Relaxed crystal structures

FeSe2 (Pnnm), relaxed in r2SCAN:
{"group": "Pnnm", "cell": {"a": 4.783, "b": 5.759, "c": 3.583}, "sites": [["Fe", "2a", 0, 0, 0], ["Se", "4g", 0.2133, 0.3697, 0]]}

FeSe2 (Pnnm), relaxed in PBEsol:
{"group": "Pnnm", "cell": {"a": 4.722, "b": 5.689, "c": 3.546}, "sites": [["Fe", "2a", 0, 0, 0], ["Se", "4g", 0.2188, 0.3667, 0]]}

Co9Se8 (Fm-3m), relaxed in r2SCAN:
{"group": "Fm-3m", "cell": {"a": 10.421}, "sites": [["Co", "4b", 0.5, 0.5, 0.5], ["Co", "32f", 0.122, 0.122, 0.122], ["Se", "8c", 0.25, 0.25, 0.25], ["Se", "24e", 0.2642, 0, 0]]}

Ni3Se2 (R32), relaxed in r2SCAN:
{"group": "R32", "cell": {"a": 5.978, "c": 7.202}, "sites": [["Ni", "9e", 0.2473, 0, 0.5], ["Se", "6c", 0, 0, 0.2425]]}

CoPSe (Pmn21), relaxed in r2SCAN:
{"group": "Pmn2_1", "cell": {"a": 3.478, "b": 4.605, "c": 5.568}, "sites": [["Co", "2a", 0, 0.7699, 0], ["P", "2a", 0, 0.9602, 0.3693], ["Se", "2a", 0, 0.5511, 0.6186]]}

CoPSe (P213), relaxed in r2SCAN:
{"group": "P2_13", "cell": {"a": 5.583}, "sites": [["Co", "4a", 0.9886, 0.9886, 0.9886], ["P", "4a", 0.382, 0.382, 0.382], ["Se", "4a", 0.6199, 0.6199, 0.6199]]}

Al2Se3 (R-3c), relaxed in r2SCAN:
{"group": "R-3c", "cell": {"a": 6.405, "c": 17.345}, "sites": [["Al", "12c", 0, 0, 0.3487], ["Se", "18e", 0.3058, 0, 0.25]]}

FeTeSe (Pmn21), relaxed in r2SCAN:
{"group": "Pmn2_1", "cell": {"a": 3.879, "b": 5.385, "c": 6.412}, "sites": [["Fe", "2a", 0, 0.769, 0], ["Se", "2a", 0, 0.9463, 0.3733], ["Te", "2a", 0, 0.557, 0.6277]]}

FeSe2 (Pa-3), relaxed in r2SCAN:
{"group": "Pa-3", "cell": {"a": 5.771}, "sites": [["Fe", "4a", 0, 0, 0], ["Se", "8c", 0.3775, 0.3775, 0.3775]]}

FeSe2 (I-42d), relaxed in r2SCAN:
{"group": "I-42d", "cell": {"a": 5.374, "c": 10.281}, "sites": [["Fe", "4a", 0, 0, 0], ["Se", "8d", 0.2482, 0.25, 0.125]]}

FeSe2 (P-421m), relaxed in r2SCAN:
{"group": "P-42_1m", "cell": {"a": 5.091, "c": 5.857}, "sites": [["Fe", "2a", 0, 0, 0], ["Se", "4e", 0.1704, 0.6704, 0.257]]}
